Relaxed structures: C2/m NbAs2(20-1) on P-3m1 CaMg2N2(10-11)

2 cells of NbAs2(20-1) on 2 of CaMg2N2(10-11), with [010] along [2-1-1-3]; the film is strained by +2.7% and −0.6% in the plane and −0.2% along its normal. The learned potential PET-MAD placed the film on the substrate, for up to three pairs of terminations. DFT then relaxed up to 6 Å on each side of the interface, with the rest of the substrate held and the rest of the film rigid, and the same atoms of each slab alone.

The interface (24 As, 14 Ca, 28 Mg, 28 N and 12 Nb atoms), relaxed in r2SCAN+rVV10:
106
Lattice="1.7616 6.768 0 -7.0463 0 0 0 0 46.08" pbc="T T F"
Mg -3.527 2.345 7.072
Mg -0.004 2.345 7.072
N -5.287 3.3 7.608
N -1.764 3.3 7.608
Ca -3.519 5.347 7.711
Ca 0.004 5.347 7.711
N -3.526 0.382 8.043
N -0.003 0.382 8.043
Mg -5.288 1.321 8.702
Mg -1.765 1.321 8.702
Mg -5.285 3.795 9.657
Mg -1.762 3.795 9.657
N -3.523 4.746 10.323
N 0 4.746 10.323
Ca -5.285 6.635 10.525
Ca -1.762 6.635 10.525
N -5.285 1.786 10.737
N -1.762 1.786 10.737
Mg -3.524 2.745 11.356
Mg 0 2.745 11.356
Mg -3.523 5.176 12.403
Mg 0 5.176 12.403
N -5.285 6.132 13.059
N -1.762 6.132 13.059
Ca -5.285 1.266 13.238
Ca -1.762 1.266 13.238
N -3.523 3.167 13.417
N 0 3.167 13.417
Mg -5.285 4.124 14.073
Mg -1.762 4.124 14.073
Mg -5.285 6.551 15.126
Mg -1.762 6.551 15.126
N -5.285 0.74 15.782
N -1.762 0.74 15.782
Ca -3.523 2.641 15.962
Ca 0 2.641 15.962
N -5.285 4.543 16.141
N -1.762 4.543 16.141
Mg -3.523 5.5 16.797
Mg 0 5.5 16.797
Mg -5.285 1.159 17.85
Mg -1.762 1.159 17.85
N -3.523 2.115 18.506
N 0 2.115 18.506
Ca -5.285 4.017 18.685
Ca -1.762 4.017 18.685
N -3.523 5.918 18.864
N 0 5.918 18.864
Mg -3.523 0.107 19.52
Mg 0 0.107 19.52
Mg -3.535 2.542 20.582
Mg 0.003 2.538 20.576
N -5.294 3.514 21.198
N -1.762 3.507 21.181
Ca -3.534 5.435 21.41
Ca 0.004 5.424 21.393
N -3.534 0.539 21.594
N 0 0.537 21.587
Mg -1.762 1.459 22.25
Mg -5.297 1.48 22.291
Mg -1.754 3.949 23.22
Mg -5.3 3.967 23.25
N -3.527 4.935 23.833
N -0.012 4.939 23.844
N -1.747 2.02 24.24
N -5.3 2.056 24.313
Ca -1.778 6.684 24.259
Ca 1.723 6.731 24.322
Mg -3.508 2.947 24.871
Mg -0.02 2.984 24.987
As -3.702 0.33 27.244
As -0.383 1.249 27.346
As -2.811 3.73 27.293
As 0.53 4.693 27.291
Nb -5.147 2.499 27.997
Nb -4.254 5.899 28.05
Nb -2.419 1.805 29.125
Nb -1.521 5.199 29.12
As -0.079 3.023 29.658
As 0.799 6.409 29.691
As -4.762 0.613 29.93
As -3.888 3.985 29.92
As -2.684 1.892 31.837
As -1.804 5.277 31.834
As 0.58 2.86 32.044
As 1.461 6.244 32.044
Nb -5.026 0.685 32.641
Nb -4.145 4.069 32.641
Nb -1.422 3.38 33.746
Nb -0.541 6.764 33.746
As 0.016 1.201 34.338
As 0.897 4.585 34.338
As -3.767 2.176 34.555
As -2.886 5.56 34.555
As -2.524 0.049 36.457
As -1.643 3.433 36.457
As -6.341 1.031 36.675
As -5.46 4.415 36.675
Nb -4.019 2.238 37.255
Nb -3.138 5.622 37.255
Nb -1.263 1.532 38.354
Nb -0.382 4.916 38.354
As -6.051 2.753 38.945
As -5.17 6.137 38.945
As -3.534 0.309 39.103
As -2.653 3.693 39.103

The strained slab of C2/m NbAs2(20-1) alone (24 As and 12 Nb atoms), relaxed in r2SCAN+rVV10:
36
Lattice="1.7616 6.768 0 -7.0463 0 0 0 0 25.6" pbc="T T F"
As -3.741 0.429 6.848
As -2.861 3.813 6.848
As -0.382 1.374 7.016
As 0.498 4.758 7.016
Nb -5.149 2.595 7.64
Nb -4.268 5.979 7.64
Nb -2.447 1.9 8.733
Nb -1.566 5.284 8.733
As -0.105 3.108 9.261
As 0.776 6.492 9.261
As -4.777 0.693 9.522
As -3.896 4.077 9.522
As -2.701 1.964 11.445
As -1.82 5.348 11.445
As 0.565 2.93 11.655
As 1.446 6.314 11.655
Nb -5.042 0.755 12.251
Nb -4.161 4.139 12.251
Nb -2.318 0.066 13.357
Nb -1.437 3.45 13.357
As 0.001 1.271 13.948
As 0.882 4.655 13.948
As -3.782 2.246 14.165
As -2.902 5.63 14.165
As -2.539 0.119 16.067
As -1.659 3.503 16.067
As -6.356 1.101 16.285
As -5.475 4.485 16.285
Nb -4.035 2.308 16.865
Nb -3.154 5.692 16.865
Nb -1.279 1.602 17.965
Nb -0.398 4.986 17.965
As -6.066 2.823 18.555
As -5.186 6.207 18.555
As -3.549 0.379 18.713
As -2.669 3.763 18.713
